Relaxed structures from a DFT study of the reaction BH* → B* + H* on Mo(110) precovered with 8.0 O per nm²

They can include metastable forms and reference structures, such as a clean host or a free molecule. Learned potentials proposed many of the starting structures, and made any amorphous part.

A slab (Mo64O9), relaxed in rev-vdW-DF2 with the first 32 atoms held:
73
Lattice="10.9074 0 0 -3.6358 10.2836 0 0 0 22.5" pbc="T T F"
Mo 0 0 6
Mo 2.727 0 6
Mo 5.454 0 6
Mo 8.181 0 6
Mo -0.909 2.571 6
Mo 1.818 2.571 6
Mo 4.545 2.571 6
Mo 7.272 2.571 6
Mo -1.818 5.142 6
Mo 0.909 5.142 6
Mo 3.636 5.142 6
Mo 6.363 5.142 6
Mo -2.727 7.713 6
Mo 0 7.713 6
Mo 2.727 7.713 6
Mo 5.454 7.713 6
Mo 0.909 1.285 8.226
Mo 3.636 1.285 8.226
Mo 6.363 1.285 8.226
Mo 9.089 1.285 8.226
Mo 0 3.856 8.226
Mo 2.727 3.856 8.226
Mo 5.454 3.856 8.226
Mo 8.181 3.856 8.226
Mo -0.909 6.427 8.226
Mo 1.818 6.427 8.226
Mo 4.545 6.427 8.226
Mo 7.272 6.427 8.226
Mo -1.818 8.998 8.226
Mo 0.909 8.998 8.226
Mo 3.636 8.998 8.226
Mo 6.363 8.998 8.226
Mo 1.821 2.579 10.43
Mo 7.226 2.583 10.438
Mo 0.912 5.152 10.442
Mo -0.02 7.731 10.423
Mo 2.713 7.71 10.441
Mo 5.454 7.707 10.449
Mo 0.003 0.006 10.5
Mo 2.74 0 10.47
Mo 8.169 0.002 10.492
Mo 4.527 2.576 10.46
Mo 9.982 2.589 10.496
Mo 3.634 5.146 10.487
Mo 6.34 5.169 10.493
Mo 9.075 5.162 10.498
Mo -2.714 7.716 10.467
Mo 1.808 10.28 10.498
Mo 1.731 6.477 12.571
Mo 0.89 1.273 12.674
Mo 3.482 1.336 12.658
Mo 6.276 1.377 12.696
Mo 8.894 1.432 12.705
Mo 0.016 3.785 12.672
Mo 5.489 3.844 12.665
Mo 2.662 3.856 12.677
Mo 8.104 3.851 12.679
Mo -0.891 6.377 12.681
Mo 4.467 6.507 12.702
Mo -1.758 8.974 12.728
Mo 0.98 8.976 12.703
Mo 3.7 9.03 12.672
Mo 6.381 9.015 12.672
Mo 7.179 6.615 12.793
O -1.424 4.723 13.813
O 3.056 5.496 13.797
O 5.883 5.456 13.838
O -3.14 9.942 13.849
O 2.325 10.049 13.828
O 5.053 9.998 13.844
O -0.459 2.187 13.85
O -2.212 7.318 13.901
O -0.348 9.98 13.855
